Relaxed point defects in Bi3ScO6 (R-3)

Each is one defect in a periodic cell, named by the atoms that it adds and removes. Nearby atoms may have rearranged, and its site needn't be the most stable one. Unless it was free, the lattice is the bulk crystal's, which may come from another functional.

O in place of one Bi atom (Bi17O37Sc6, charge -2, atomic moments summing to 0.9 μB), loosely relaxed in r2SCAN:
60
Lattice="5.1101 -8.8509 0 -5.1101 -8.8509 0 0 0 -10.6445" pbc="T T T"
Sc 4.967 -8.73 -10.547
O 1.759 -12.178 -10.056
O -1.285 -13.008 -10.023
O -0.34 -10.025 -9.98
O 3.081 -8.833 -9.733
O -3.936 -7.579 -9.517
O 0.49 -1.456 -9.318
Bi 1.068 -8.242 -9.211
Bi -2.665 -5.527 -9.192
Bi 1.756 -4.066 -9.22
Sc 0.047 -11.766 -8.849
Bi -2.715 -9.107 -8.563
Bi 3.562 -10.893 -8.527
O 1.44 -6.035 -8.49
O -0.931 -4.32 -8.229
O -1.398 -7.205 -8.119
O 0.947 -13.268 -7.681
O -1.693 -11.561 -7.722
O 1.242 -10.342 -7.74
Sc -0.148 -5.891 -7.161
O 3.66 -6.981 -7.053
O -0.188 -16.093 -6.63
O -3.305 -9.278 -6.48
O 3.865 -10.216 -6.436
O 0.65 -7.426 -5.804
O 0.991 -4.584 -5.815
Bi 0.954 -13.968 -5.72
Bi -2.35 -11.402 -5.733
Bi 1.64 -9.873 -5.701
O -1.683 -5.667 -5.579
Sc 0.068 -0.129 -5.288
Bi 2.346 -6.265 -5.015
O -0.977 -13.112 -4.907
O 1.697 -11.998 -4.855
O -0.624 -10.261 -4.917
Bi -1.568 -7.801 -4.938
Bi -0.806 -3.625 -4.916
O 3.416 -8.372 -4.278
O -3.802 -7.636 -4.184
O 0.546 -1.769 -4.137
Sc -0.002 -11.769 -3.539
O -1.215 -7.302 -2.855
O 1.761 -6.317 -2.94
O -0.458 -4.188 -2.889
O 0.684 -13.314 -2.261
O -1.669 -11.633 -2.293
O 0.988 -10.374 -2.335
Bi 2.744 -8.449 -2.207
Bi -3.545 -7.038 -2.13
Bi 0.872 -2.239 -2.065
Sc 0.021 -5.903 -1.751
O -0.634 -16.143 -1.415
Bi -1.572 -13.683 -1.419
Bi 2.476 -12.29 -1.423
O 4.11 -10.159 -1.405
Bi -0.747 -9.439 -1.36
O -3.503 -9.072 -1.326
O 0.548 -7.684 -0.651
O -1.751 -5.394 -0.679
O 1.343 -4.647 -0.644

Sc in place of one O atom (Bi18O35Sc7, charge +1), loosely relaxed in r2SCAN:
60
Lattice="5.1101 -8.8509 0 -5.1101 -8.8509 0 0 0 -10.6445" pbc="T T T"
Sc 0.009 -0.251 -10.588
O -1.339 -12.729 -10.135
O -0.715 -9.977 -9.954
O 1.922 -11.856 -9.836
Bi -0.204 -14.879 -9.514
O -3.829 -7.758 -9.535
Bi 0.634 -8.307 -9.354
O 3.37 -8.879 -9.318
Bi 1.589 -3.985 -9.241
O 0.688 -1.671 -9.203
Bi -2.234 -5.554 -9.142
Sc -0.032 -11.637 -8.79
O 1.79 -6.211 -8.594
Bi 3.404 -10.82 -8.333
Bi -2.752 -9.305 -8.339
O -0.965 -7.257 -8.326
O -0.542 -4.449 -8.343
O 0.47 -13.434 -7.928
Sc 3.118 -7.583 -7.7
O -1.756 -11.414 -7.607
O 1.252 -10.431 -7.562
Sc 0.259 -5.944 -7.057
O 3.701 -9.281 -6.591
O -3.452 -9.097 -6.275
O 1.515 -7.414 -6.249
Bi 0.481 -14.429 -6.013
O 1.253 -4.605 -5.81
O -1.32 -5.915 -5.67
Bi -2.36 -11.455 -5.578
Bi 1.553 -9.758 -5.492
Sc 5.055 -8.924 -5.068
O -0.879 -13.068 -4.964
Bi -1.033 -3.741 -4.964
O -0.585 -10.283 -4.782
Bi -1.839 -7.815 -4.814
Bi 2.586 -6.146 -4.749
O 2.02 -11.758 -4.517
O 0.229 -1.855 -4.25
O -3.923 -7.464 -4.095
O 3.362 -8.368 -3.972
Sc 0.185 -11.881 -3.555
O -0.627 -4.274 -2.978
O -1.457 -7.268 -2.749
O 1.652 -6.506 -2.72
O -1.72 -11.695 -2.468
O 0.568 -13.466 -2.273
Bi 0.774 -2.426 -2.204
O 0.909 -10.509 -2.088
Bi 2.587 -8.404 -1.991
Bi -3.659 -6.922 -1.939
Sc -0.114 -5.915 -1.747
Bi -1.629 -13.585 -1.473
Bi -1.013 -9.547 -1.47
O -3.591 -9.219 -1.424
Bi 2.422 -12.118 -1.283
O 4.089 -10.491 -1.162
O -0.732 -16.313 -1.109
O 0.236 -7.708 -0.677
O 1.183 -4.501 -0.678
O -1.748 -5.404 -0.535

Sc in place of one O atom (Bi18O35Sc7, charge +3), loosely relaxed in r2SCAN:
60
Lattice="5.1101 -8.8509 0 -5.1101 -8.8509 0 0 0 -10.6445" pbc="T T T"
Sc 0.017 -0.154 -10.507
O -1.278 -13.08 -9.923
O 1.783 -12.297 -9.907
O -0.596 -10.066 -9.909
O 0.843 -16.07 -9.819
O 0.876 -1.651 -9.513
O 3.576 -8.682 -9.159
Bi 0.933 -8.167 -9.23
Bi -2.528 -5.477 -9.191
Bi 1.525 -4 -9.089
Sc 0.023 -11.801 -8.806
Bi -0.864 -15.326 -8.618
Bi -2.478 -9.32 -8.511
Bi 3.447 -10.797 -8.449
O 1.62 -6.179 -8.363
O -0.672 -4.406 -8.421
O -0.923 -7.443 -8.287
O 0.55 -13.545 -7.742
O 1.356 -10.492 -7.72
O -1.666 -11.215 -7.647
Sc -0.092 -5.931 -7.082
O -0.301 -15.901 -6.589
O 3.927 -10.315 -6.413
O -3.208 -9.245 -6.432
O -1.802 -5.746 -5.861
O 1.012 -4.534 -5.812
Bi 0.837 -14.17 -5.702
Sc -5.055 -8.808 -5.689
Bi -2.353 -11.296 -5.597
Bi 1.621 -9.821 -5.586
O 0.562 -7.344 -5.618
Bi 2.335 -6.099 -4.988
O -1.001 -13.082 -4.864
Bi -1.56 -7.753 -4.919
Bi -0.884 -3.494 -4.892
O -0.594 -10.228 -4.756
O 1.824 -11.812 -4.626
O 3.443 -8.526 -4.281
O -4.089 -7.625 -4.071
O 0.403 -1.704 -4.056
Sc 0.049 -11.823 -3.518
Sc 4.922 -8.972 -2.936
O -1.382 -6.962 -2.884
O 1.759 -5.995 -2.894
O -0.492 -4.087 -2.791
Bi 2.046 -8.221 -2.367
O 0.712 -13.336 -2.195
O -1.669 -11.732 -2.168
Bi -3.352 -6.705 -2.018
O 0.9 -10.536 -1.936
Bi 0.933 -2.657 -1.912
Sc -0.072 -5.83 -1.689
O -3.749 -8.862 -1.494
O 4.217 -10.23 -1.354
Bi -1.506 -13.735 -1.317
Bi 2.411 -12.085 -1.332
Bi -0.934 -9.589 -1.311
O 0.394 -7.655 -0.678
O -1.848 -5.479 -0.622
O 1.247 -4.58 -0.528

Sc in place of one O atom (Bi18O35Sc7, charge +5), loosely relaxed in r2SCAN:
60
Lattice="5.1101 -8.8509 0 -5.1101 -8.8509 0 0 0 -10.6445" pbc="T T T"
O -1.306 -13.041 -9.873
O 1.822 -12.251 -9.868
O -0.562 -9.977 -9.85
O 0.916 -1.626 -9.525
Bi 0.833 -8.248 -9.157
Bi -2.339 -5.438 -9.174
O 3.701 -8.643 -9.137
Bi 1.597 -3.925 -9.129
Sc 0.03 -11.802 -8.775
Bi -1.042 -15.305 -8.453
Bi -2.547 -9.368 -8.516
Bi 3.479 -10.747 -8.403
O -0.672 -4.411 -8.387
O -0.865 -7.254 -8.322
O 1.942 -6.104 -8.208
O -1.765 -11.207 -7.711
O 1.339 -10.431 -7.703
O 0.407 -13.466 -7.632
Sc 0.068 -5.891 -6.974
O -3.321 -9.272 -6.49
O -0.666 -15.899 -6.448
O 3.866 -10.255 -6.365
Sc 0.018 -17.66 -5.666
O -1.599 -5.655 -5.732
O 1.058 -4.488 -5.75
Bi 0.831 -14.009 -5.629
Bi -2.438 -11.321 -5.593
Bi 1.57 -9.906 -5.582
O 0.671 -7.427 -5.646
Bi -1.516 -7.765 -4.936
Bi 2.464 -6.274 -4.855
Bi -0.796 -3.582 -4.876
O -1.03 -13.116 -4.781
O 1.626 -12.001 -4.786
O -0.645 -10.202 -4.777
O -3.944 -7.655 -4.078
O 0.537 -1.662 -4.05
O 3.446 -8.434 -3.998
Sc -0.041 -11.776 -3.49
Sc -5.078 -8.901 -2.894
O -1.252 -7.178 -2.842
O 1.775 -6.347 -2.761
O -0.31 -4.189 -2.827
O -1.76 -11.717 -2.191
O 0.66 -13.245 -2.076
O 0.921 -10.424 -2.085
Bi -3.28 -6.679 -2.093
Bi 2.373 -8.312 -1.982
Bi 1.012 -2.718 -1.91
Sc 0.009 -5.907 -1.66
O 4.197 -10.167 -1.37
O -0.702 -16.294 -1.327
Bi -1.429 -13.745 -1.281
Bi 2.383 -12.085 -1.304
Bi -0.944 -9.498 -1.312
O -3.513 -8.768 -1.311
O 0.407 -7.693 -0.598
O -1.776 -5.44 -0.601
O 1.276 -4.572 -0.544
Sc -0.051 -0.153 -0.008

Sc in place of one O atom (Bi18O35Sc7, charge +2, atomic moments summing to 0.7 μB), loosely relaxed in r2SCAN:
60
Lattice="5.1101 -8.8509 0 -5.1101 -8.8509 0 0 0 -10.6445" pbc="T T T"
Sc 0.066 -0.175 -10.473
O -1.275 -13.086 -9.95
O 1.804 -12.22 -9.918
O -0.587 -10.055 -9.923
O -4.101 -10.511 -9.555
O -4.049 -7.511 -9.448
Bi 0.934 -8.12 -9.258
O 3.571 -8.692 -9.184
Bi -2.43 -5.492 -9.183
Bi 1.607 -3.992 -9.114
Sc 0.012 -11.804 -8.827
Bi -0.797 -15.38 -8.622
Bi 3.422 -10.819 -8.47
Bi -2.5 -9.265 -8.498
O -0.932 -7.286 -8.415
O -0.657 -4.362 -8.393
O 1.689 -6.172 -8.341
O 0.543 -13.557 -7.747
O 1.367 -10.542 -7.725
O -1.674 -11.296 -7.645
Sc -0.054 -5.884 -7.078
O -0.354 -15.9 -6.558
O 3.918 -10.317 -6.426
O -3.256 -9.271 -6.414
O -1.782 -5.772 -5.881
O 1.026 -4.53 -5.799
Bi 0.84 -14.169 -5.712
O 0.565 -7.364 -5.682
Bi -2.356 -11.303 -5.624
Bi 1.617 -9.835 -5.613
Sc -5.088 -8.822 -5.639
Bi 2.372 -6.108 -4.988
Bi -1.489 -7.745 -4.896
Bi -0.881 -3.467 -4.881
O -1.003 -13.116 -4.85
O -0.573 -10.256 -4.838
O 1.828 -11.82 -4.618
O 3.361 -8.517 -4.313
O -4.221 -7.584 -4.014
O 0.296 -1.648 -4.033
Sc 0.026 -11.812 -3.516
Sc 4.763 -8.948 -2.862
O -1.368 -6.956 -2.893
O 1.752 -6.013 -2.921
O -0.468 -4.065 -2.806
Bi 1.885 -8.287 -2.406
O 0.654 -13.333 -2.202
O -1.673 -11.586 -2.236
Bi -3.441 -6.691 -2.071
O 0.895 -10.54 -1.939
Bi 0.972 -2.64 -1.905
Sc -0.079 -5.805 -1.697
O -3.784 -8.877 -1.508
Bi -1.47 -13.827 -1.343
Bi 2.43 -12.079 -1.33
O 4.211 -10.283 -1.273
Bi -1.001 -9.604 -1.336
O 0.463 -7.576 -0.66
O -1.825 -5.442 -0.609
O 1.212 -4.542 -0.528

Sc in place of one O atom (Bi18O35Sc7, charge +4, atomic moments summing to 0.7 μB), loosely relaxed in r2SCAN:
60
Lattice="5.1101 -8.8509 0 -5.1101 -8.8509 0 0 0 -10.6445" pbc="T T T"
Sc 0.063 -0.121 -10.549
O 0.715 -1.991 -10.052
O 0.706 -15.863 -10.037
O -1.278 -13.063 -9.887
O 1.797 -12.261 -9.892
O -0.594 -10.034 -9.917
Bi 0.968 -8.208 -9.251
Bi -2.6 -5.41 -9.191
O 3.741 -8.721 -9.075
Bi 1.439 -4.041 -9.049
Sc 0.011 -11.791 -8.808
Bi -0.917 -15.301 -8.612
Bi -2.365 -9.285 -8.516
Bi 3.435 -10.807 -8.398
O 1.531 -6.223 -8.403
O -0.691 -4.477 -8.425
O -0.893 -7.69 -8.212
O 0.581 -13.523 -7.751
O -1.623 -11.142 -7.664
O 1.344 -10.449 -7.712
Sc -0.131 -6.013 -7.016
O -0.278 -15.879 -6.618
O -3.16 -9.2 -6.484
O 3.886 -10.296 -6.374
O -1.906 -5.885 -5.968
Sc -5.033 -8.79 -5.771
O 0.928 -4.589 -5.78
Bi 0.876 -14.137 -5.691
Bi -2.36 -11.326 -5.614
Bi 1.554 -9.856 -5.579
O 0.614 -7.404 -5.629
Bi -1.689 -7.811 -4.898
Bi 2.324 -6.161 -4.945
O -1.044 -13.072 -4.819
Bi -0.776 -3.454 -4.804
O 1.711 -11.876 -4.666
O -0.646 -10.244 -4.74
O -3.942 -7.694 -4.191
O 0.509 -1.719 -4.237
O 3.565 -8.398 -4.101
Sc -0.002 -11.821 -3.518
Sc 0.093 -0.206 -3.03
O 1.664 -6.14 -2.906
O -1.432 -6.964 -2.849
O -0.485 -4.021 -2.68
Bi 2.259 -8.291 -2.208
O 0.721 -13.219 -2.081
O -1.776 -11.787 -2.069
O 0.879 -10.444 -2.011
Bi -3.367 -6.621 -1.922
Sc -0.072 -5.853 -1.74
Bi 1.043 -2.7 -1.611
O 4.033 -9.733 -1.456
O -3.619 -8.835 -1.466
Bi 2.414 -12.018 -1.329
Bi -0.942 -9.492 -1.314
Bi -1.432 -13.748 -1.234
O 0.31 -7.668 -0.67
O -1.923 -5.428 -0.652
O 1.309 -4.632 -0.519

Bi in place of one O atom (Bi19O35Sc6, charge +1), loosely relaxed in r2SCAN:
60
Lattice="5.1101 -8.8509 0 -5.1101 -8.8509 0 0 0 -10.6445" pbc="T T T"
Sc -4.796 -9.084 -10.481
O -1.212 -13.03 -10.056
O -0.493 -10.075 -9.987
O 1.806 -12.38 -9.937
O -4.05 -7.366 -9.526
O 3.68 -8.675 -9.421
Bi 0.758 -8.126 -9.194
Bi -2.47 -5.553 -9.181
Bi 1.525 -4.042 -9.199
O 0.871 -1.608 -9.156
Sc 0.049 -11.809 -8.904
Bi -0.779 -15.366 -8.591
Bi 3.573 -10.809 -8.568
Bi -2.452 -9.337 -8.362
O -0.626 -4.349 -8.401
O 1.619 -6.133 -8.349
O -0.941 -7.414 -7.962
O 1.391 -10.58 -7.873
O 0.632 -13.624 -7.849
O -1.635 -11.325 -7.645
Sc 0.046 -5.823 -6.984
O -0.327 -15.889 -6.558
O 3.888 -10.181 -6.538
O -3.247 -9.26 -6.375
Bi 1.558 -9.811 -5.87
O -1.733 -5.615 -5.792
O 1.01 -4.416 -5.77
Bi 0.839 -14.131 -5.718
Bi -2.374 -11.415 -5.624
Sc -5.082 -8.809 -5.464
O 0.633 -7.243 -5.511
O -0.621 -10.153 -4.952
Bi -1.593 -7.725 -5.003
Bi -0.906 -3.5 -4.977
O -0.933 -13.001 -4.896
O 1.765 -11.743 -4.839
Bi 2.327 -6.301 -4.622
O 3.253 -8.304 -4.523
O -3.912 -7.422 -4.282
O 0.231 -1.563 -4.081
Sc 0.08 -11.616 -3.628
O -1.469 -7.115 -2.869
O -0.57 -4.123 -2.875
Bi 3.095 -9.62 -2.758
O 1.608 -6.5 -2.614
O 0.621 -13.256 -2.273
O -1.56 -11.414 -2.282
O 0.953 -10.21 -2.331
Bi -3.565 -6.997 -2.196
Bi 0.922 -2.47 -2.179
Sc -0.153 -5.858 -1.678
Bi -1.489 -13.441 -1.461
Bi -0.898 -9.359 -1.36
O -3.427 -9.063 -1.398
Bi 2.401 -12.361 -1.339
Bi 2.844 -7.51 -0.857
O -0.689 -1.702 -0.944
O -2.051 -5.451 -0.739
O 1.127 -4.499 -0.605
O -0.298 -7.363 -0.249

Bi in place of one O atom (Bi19O35Sc6, charge +3), loosely relaxed in r2SCAN:
60
Lattice="5.1101 -8.8509 0 -5.1101 -8.8509 0 0 0 -10.6445" pbc="T T T"
O -1.175 -13.215 -10.09
O -0.501 -10.155 -9.978
Bi 3.128 -6.567 -9.879
O 1.883 -12.237 -9.849
O 3.245 -8.994 -9.729
O 0.537 -1.713 -9.305
Bi -2.471 -5.409 -9.201
Bi 1.347 -3.877 -9.204
Bi 0.628 -8.465 -9.134
O -4.132 -7.78 -9.054
Sc -0.024 -11.924 -8.801
Bi 3.471 -10.645 -8.381
Bi -2.641 -9.338 -8.387
O -0.692 -4.47 -8.361
O 1.565 -6.095 -8.346
O -1.107 -7.502 -8.105
O -1.747 -11.571 -7.685
O 1.166 -10.415 -7.692
Bi -0.347 -15.927 -7.552
O 0.712 -13.571 -7.632
Sc -0.002 -6.03 -7.066
O 3.941 -9.119 -6.814
O -3.301 -9.259 -6.355
Bi 1.518 -9.724 -5.658
O 0.75 -7.528 -5.708
O -1.651 -5.706 -5.667
O 1.041 -4.687 -5.693
Bi -2.295 -11.498 -5.636
Bi 1.031 -13.901 -5.517
Sc -5 -8.984 -5.074
Bi -0.799 -3.684 -4.964
O -0.549 -10.2 -4.925
Bi -1.642 -7.826 -4.885
Bi 2.406 -6.313 -4.86
O 1.783 -12 -4.816
O -0.921 -13.073 -4.739
O 0.534 -1.884 -4.251
O 3.415 -8.458 -4.11
O -3.81 -7.631 -4.1
Sc 0.14 -11.622 -3.511
O 1.717 -6.343 -2.889
O -0.522 -4.139 -2.909
O -1.27 -7.262 -2.81
O -1.606 -11.49 -2.325
O 1.142 -10.26 -2.339
O 0.697 -13.193 -2.184
Bi 0.871 -2.44 -2.165
Bi 2.723 -8.551 -2.093
Bi -3.5 -6.949 -2.03
Sc -0.011 -5.93 -1.714
Bi -1.462 -13.507 -1.602
O 4.236 -10.195 -1.458
Bi -0.883 -9.374 -1.393
Bi 2.491 -12.209 -1.316
O -0.5 -16.16 -1.079
O -3.263 -8.959 -1.11
O -1.821 -5.391 -0.665
O 1.172 -4.449 -0.659
O 0.334 -7.621 -0.516
Sc -5.02 -9.003 -0.004

Bi in place of one O atom (Bi19O35Sc6, charge +5), loosely relaxed in r2SCAN:
60
Lattice="5.1101 -8.8509 0 -5.1101 -8.8509 0 0 0 -10.6445" pbc="T T T"
Sc -5.079 -8.836 -10.562
O -1.226 -13.014 -10.192
O -0.533 -10.025 -10.042
O 1.925 -12.164 -9.888
O 0.783 -1.637 -9.456
Bi 0.85 -8.191 -9.333
Bi 1.398 -3.89 -9.296
Bi -1.145 -14.9 -9.211
Bi -2.419 -5.556 -9.23
O -4.08 -7.656 -9.021
Sc 0.058 -11.721 -8.897
O 3.664 -8.805 -8.946
Bi -2.484 -9.406 -8.604
O 1.742 -6.124 -8.595
O -0.627 -4.463 -8.474
Bi 3.408 -10.925 -8.372
O -0.925 -7.319 -8.427
O 0.487 -13.481 -7.832
O -1.705 -11.401 -7.777
O 1.306 -10.431 -7.731
Bi -0.17 -16.966 -7.277
Sc 0.073 -5.989 -7.131
O -3.538 -9.174 -6.533
O 4 -9.968 -6.352
O 0.776 -7.526 -5.866
Bi 0.878 -13.875 -5.77
O -1.641 -5.712 -5.832
Bi -2.333 -11.506 -5.708
Bi 1.489 -9.795 -5.653
O 1.068 -4.695 -5.744
O -0.643 -10.221 -4.958
Bi -1.718 -7.782 -4.993
O -1 -13.069 -4.85
O 1.662 -12.063 -4.928
Bi 2.381 -6.354 -4.904
Bi -0.782 -3.733 -4.904
Sc 0.038 -0.348 -4.671
O -3.83 -7.673 -4.177
O 0.718 -2.051 -4.051
O 3.361 -8.517 -3.989
Sc 0.026 -11.666 -3.537
O 1.601 -6.388 -2.976
O -1.422 -7.124 -2.92
O -0.567 -4.094 -2.801
O 1.059 -10.237 -2.376
O -1.734 -11.534 -2.326
O 0.614 -13.157 -2.19
Bi -3.466 -6.857 -2.127
Bi 2.521 -8.528 -2.017
Bi 0.853 -2.434 -1.927
Sc -0.057 -5.899 -1.792
Bi -1.565 -13.634 -1.629
Bi 2.429 -12.203 -1.361
Bi -0.971 -9.409 -1.441
O 4.09 -10.043 -1.261
O -3.364 -8.787 -1.108
O 0.329 -7.621 -0.693
O -1.935 -5.484 -0.708
O 1.213 -4.516 -0.724
O -0.882 -15.84 -0.527

Bi in place of one O atom (Bi19O35Sc6, charge -1), loosely relaxed in r2SCAN:
60
Lattice="5.1101 -8.8509 0 -5.1101 -8.8509 0 0 0 -10.6445" pbc="T T T"
O -1.416 -12.676 -10.106
O 1.814 -12.167 -10.031
O -0.533 -9.938 -9.885
O 3.294 -8.496 -9.785
O -4.165 -7.55 -9.467
O 0.757 -1.58 -9.365
Bi -2.512 -5.515 -9.28
Bi -0.94 -15.288 -9.201
Bi 0.873 -8.156 -9.162
Bi 1.606 -3.883 -9.225
Sc 0.01 -11.712 -8.873
O 1.443 -6.03 -8.63
Bi 3.477 -10.886 -8.485
Bi -2.684 -9.233 -8.478
O -1.08 -7.199 -8.363
O -0.941 -4.21 -8.394
O 0.416 -13.576 -7.985
O -1.689 -11.212 -7.719
O 1.404 -10.702 -7.659
Sc -0.101 -5.78 -7.168
Bi 3.643 -7.355 -6.585
O -3.379 -9.345 -6.405
O 3.899 -10.549 -6.329
O 0.887 -4.259 -6.178
Bi 0.697 -14.193 -5.925
O -1.771 -5.629 -5.855
Bi -2.341 -11.273 -5.664
Bi 1.731 -9.849 -5.596
O 0.552 -7.04 -5.569
O -0.855 -13.01 -4.99
Sc 0.133 -0.322 -5.03
Bi -1.495 -7.712 -4.936
Bi -0.983 -3.607 -4.942
O -0.612 -10.131 -4.738
Bi 2.055 -5.66 -4.7
O 1.82 -11.77 -4.599
O -3.859 -7.661 -4.158
O 0.716 -1.98 -4.133
O 3.406 -8.997 -4.043
Sc 0.036 -11.783 -3.535
O -1.204 -7.272 -2.862
O -0.246 -4.306 -2.895
O 1.836 -6.557 -2.651
O -1.785 -11.811 -2.444
O 0.578 -13.372 -2.209
O 0.946 -10.532 -2.062
Bi 2.709 -8.555 -2.082
Bi -3.566 -7.042 -2.133
Bi 0.929 -2.562 -2.048
Sc 0.022 -5.958 -1.67
O -0.548 -16.369 -1.512
Bi -1.537 -13.709 -1.407
Bi 2.443 -12.215 -1.435
Bi -0.851 -9.461 -1.322
O -3.365 -9.077 -1.285
O 4.109 -10.464 -1.197
O -1.742 -5.437 -0.631
O 1.249 -4.565 -0.592
O 0.356 -7.712 -0.536
Sc 0.012 -0.169 -0.066

Bi in place of one O atom (Bi19O35Sc6, charge +2, atomic moments summing to 0.7 μB), loosely relaxed in r2SCAN:
60
Lattice="5.1101 -8.8509 0 -5.1101 -8.8509 0 0 0 -10.6445" pbc="T T T"
Sc -4.852 -9.058 -10.478
O -1.228 -13.026 -10.023
O 1.777 -12.401 -9.92
O -0.492 -10.029 -9.936
O -4.138 -7.299 -9.597
O 3.576 -8.633 -9.505
Bi 1.498 -4.039 -9.212
Bi 0.78 -8.193 -9.068
Bi -2.533 -5.534 -9.117
O 0.793 -1.563 -9.126
Sc 0.03 -11.809 -8.866
Bi -0.833 -15.338 -8.583
Bi 3.563 -10.814 -8.573
Bi -2.498 -9.355 -8.35
O 1.594 -6.109 -8.377
O -0.659 -4.306 -8.392
O -0.974 -7.384 -8.101
O 1.353 -10.552 -7.852
O 0.571 -13.599 -7.805
O -1.671 -11.316 -7.634
Sc 0.009 -5.807 -7.004
O -0.326 -15.9 -6.559
O 3.882 -10.193 -6.543
O -3.228 -9.249 -6.346
Bi 1.566 -9.814 -5.838
O -1.765 -5.662 -5.836
O 1.009 -4.446 -5.773
Bi 0.829 -14.158 -5.692
Bi -2.371 -11.418 -5.596
O 0.634 -7.279 -5.609
Sc 0.019 -17.667 -5.461
Bi -1.597 -7.743 -4.988
Bi -0.907 -3.499 -4.983
O -0.616 -10.174 -4.909
O -0.946 -13.009 -4.836
O 1.787 -11.744 -4.788
Bi 2.349 -6.297 -4.743
O 3.259 -8.321 -4.518
O -3.899 -7.441 -4.271
O 0.204 -1.588 -4.095
Sc 0.105 -11.637 -3.607
O -0.586 -4.116 -2.877
Bi 3.087 -9.662 -2.77
O -1.452 -7.113 -2.844
O 1.648 -6.393 -2.717
O 0.66 -13.267 -2.243
O -1.533 -11.406 -2.214
O 0.96 -10.233 -2.25
Bi -3.543 -7.015 -2.191
Bi 0.937 -2.438 -2.178
Sc -0.115 -5.816 -1.737
Bi -1.453 -13.416 -1.437
O -3.481 -9.071 -1.401
Bi 2.453 -12.423 -1.303
Bi -0.851 -9.381 -1.34
O -0.701 -1.687 -0.965
Bi 2.705 -7.437 -0.948
O -1.946 -5.523 -0.645
O 1.148 -4.47 -0.639
O 0.276 -7.493 -0.449

Bi in place of one O atom (Bi19O35Sc6, charge +4, atomic moments summing to 0.7 μB), loosely relaxed in r2SCAN:
60
Lattice="5.1101 -8.8509 0 -5.1101 -8.8509 0 0 0 -10.6445" pbc="T T T"
Bi 2.481 -6.534 -10.329
O -1.27 -13.11 -10.096
O 1.879 -12.256 -9.85
O -0.513 -10.156 -9.924
O 3.319 -8.766 -9.515
O 0.515 -1.683 -9.361
Bi -2.505 -5.409 -9.158
O -4.174 -7.71 -9.066
Bi 1.406 -3.8 -9.087
Bi 0.594 -8.599 -8.929
Sc -0.055 -11.976 -8.813
Bi 3.521 -10.649 -8.405
Bi -2.714 -9.286 -8.372
O 1.62 -6.111 -8.387
O -0.688 -4.449 -8.311
O -1.129 -7.539 -8.012
Bi -0.714 -15.99 -7.828
O 0.685 -13.598 -7.697
O -1.776 -11.53 -7.679
O 1.181 -10.449 -7.668
Sc 0.007 -6.008 -7.054
O 4.011 -9.183 -6.808
O -3.256 -9.291 -6.318
O 0.818 -7.551 -5.761
Bi 1.566 -9.741 -5.65
O 1.067 -4.691 -5.71
Bi 0.997 -13.967 -5.605
Bi -2.287 -11.465 -5.61
O -1.601 -5.696 -5.628
Sc -4.954 -8.977 -5.085
O -0.51 -10.209 -4.951
O 1.813 -12.083 -4.856
Bi -1.594 -7.825 -4.887
Bi -0.791 -3.706 -4.909
Bi 2.416 -6.282 -4.83
O -0.892 -13.075 -4.737
O 3.437 -8.486 -4.179
O -3.783 -7.567 -4.164
O 0.589 -1.811 -4.112
Sc 0.209 -11.635 -3.575
O 1.706 -6.393 -2.862
O -0.52 -4.165 -2.854
O -1.24 -7.342 -2.77
O 1.112 -10.227 -2.382
O -1.521 -11.382 -2.309
O 0.75 -13.189 -2.183
Bi 2.757 -8.593 -2.191
Bi -3.517 -6.98 -2.075
Bi 0.916 -2.33 -2.082
Sc -0.05 -5.929 -1.746
Bi -1.326 -13.416 -1.587
O 4.213 -10.194 -1.379
Bi -0.816 -9.416 -1.377
Bi 2.556 -12.251 -1.297
O -0.534 -16.141 -1.214
O -3.345 -9.052 -1.236
O -1.836 -5.416 -0.65
O 1.215 -4.716 -0.451
O 0.584 -7.559 -0.398
Sc -5.071 -8.873 -0.011

Bi in place of one Sc atom (Bi19O36Sc5, charge +2), relaxed in r2SCAN:
60
Lattice="5.1101 -8.8509 0 -5.1101 -8.8509 0 0 0 -10.6445" pbc="T T T"
Bi 0.002 -0.003 -10.643
O -1.291 -13.094 -9.973
O 1.776 -12.284 -9.973
O -0.462 -10.036 -9.977
O 3.425 -8.699 -9.362
O -4.132 -7.445 -9.394
Bi -2.403 -5.483 -9.251
O 0.718 -1.525 -9.343
Bi 0.837 -8.198 -9.249
Bi 1.57 -4.031 -9.249
Sc 0.001 -11.802 -8.868
Bi -0.878 -15.292 -8.452
Bi 3.472 -10.817 -8.451
Bi -2.582 -9.293 -8.442
O -0.982 -7.273 -8.409
O 1.693 -6.069 -8.404
O -0.69 -4.362 -8.415
O 1.312 -10.532 -7.755
O 0.429 -13.561 -7.739
O -1.756 -11.304 -7.749
Sc 0.002 -5.901 -7.084
O -0.516 -15.933 -6.428
O 3.844 -10.202 -6.422
O -3.304 -9.277 -6.416
O 0.664 -7.44 -5.799
O -1.671 -5.714 -5.809
O 1.01 -4.545 -5.821
Bi 0.844 -14.111 -5.666
Bi -2.419 -11.386 -5.668
Bi 1.572 -9.919 -5.671
Sc 0.001 -0.002 -5.322
Bi -1.567 -7.782 -4.969
Bi 2.418 -6.32 -4.972
Bi -0.839 -3.6 -4.975
O -1.005 -13.163 -4.821
O 1.674 -11.989 -4.834
O -0.664 -10.266 -4.842
O 3.304 -8.431 -4.228
O -3.844 -7.501 -4.222
O 0.519 -1.772 -4.216
Sc 0.001 -11.805 -3.559
O -1.306 -7.176 -2.888
O 1.76 -6.398 -2.892
O -0.43 -4.146 -2.903
O 0.695 -13.345 -2.228
O -1.689 -11.639 -2.237
O 0.984 -10.434 -2.233
Bi 2.585 -8.412 -2.203
Bi -3.469 -6.889 -2.194
Bi 0.879 -2.413 -2.192
Sc 0.001 -5.904 -1.775
Bi -1.572 -13.677 -1.393
Bi 2.412 -12.225 -1.392
Bi -0.836 -9.503 -1.395
O -0.709 -16.184 -1.305
O 4.134 -10.258 -1.253
O -3.425 -9.011 -1.286
O 0.464 -7.67 -0.665
O -1.771 -5.422 -0.668
O 1.294 -4.611 -0.668
